Relaxed structures: P6422 TaSi2(0001) on Fddd TiSi2(010)

1 cell of TaSi2(0001) on 1 of TiSi2(010), with [2-1-10] along [100]; the film is strained by +3.0% and +0.2% in the plane and −0.4% along its normal. The learned potential PET-MAD placed the film on the substrate, for up to three pairs of terminations. DFT then relaxed up to 6 Å on each side of the interface, with the rest of the substrate held and the rest of the film rigid, and the same atoms of each slab alone.

The interface (24 Si, 6 Ta and 6 Ti atoms), relaxed in r2SCAN+rVV10:
36
Lattice="4.7772 0 0 2.3886 4.2541 0 0 0 38.4" pbc="T T F"
Si 3.573 2.115 7.37
Ti 2.394 4.252 7.903
Si 5.971 2.13 8.645
Si 2.391 0 9.049
Ti 3.581 2.128 9.977
Si 4.777 0.001 10.66
Si 5.968 2.126 11.217
Ti 2.389 0.001 11.95
Si 3.583 2.127 12.674
Si 0 0 13.296
Ti 5.971 2.128 14.055
Si 2.388 0.001 14.717
Si 3.582 2.129 15.336
Ti 4.777 0.002 16.064
Si 5.971 2.129 16.765
Si 2.389 0.003 17.456
Ti 3.582 2.13 18.09
Si 4.779 0.005 18.63
Ta 2.388 0.004 20.24
Si 4.763 1.574 20.315
Si 2.398 2.689 20.314
Si 3.644 0.647 22.426
Si 3.519 3.615 22.425
Ta 5.97 2.131 22.494
Si 1.132 0.66 24.627
Ta 3.582 2.131 24.592
Si 6.032 3.603 24.628
Ta 2.386 0.004 26.794
Si 4.776 1.357 26.788
Si 2.39 2.906 26.789
Si 3.637 0.676 28.945
Si 3.531 3.589 28.946
Ta 5.972 2.13 28.963
Ta 3.58 2.131 31.007
Si 1.212 0.633 31.135
Si 5.952 3.633 31.134

The strained slab of P6422 TaSi2(0001) alone (12 Si and 6 Ta atoms), relaxed in r2SCAN+rVV10:
18
Lattice="4.7772 0 0 2.3886 4.2541 0 0 0 24" pbc="T T F"
Si 4.768 1.55 6.462
Si 2.393 2.706 6.46
Ta 2.389 0.001 6.648
Si 3.664 0.662 8.708
Si 3.5 3.599 8.708
Ta 5.97 2.131 8.77
Si 1.144 0.66 10.902
Ta 3.584 2.131 10.901
Si 6.024 3.601 10.903
Ta 2.389 0.004 13.086
Si 4.778 1.356 13.079
Si 2.393 2.905 13.081
Si 3.639 0.675 15.236
Si 3.534 3.588 15.237
Ta 1.198 2.129 15.255
Ta 3.582 2.13 17.298
Si 1.215 0.632 17.427
Si 5.955 3.632 17.426
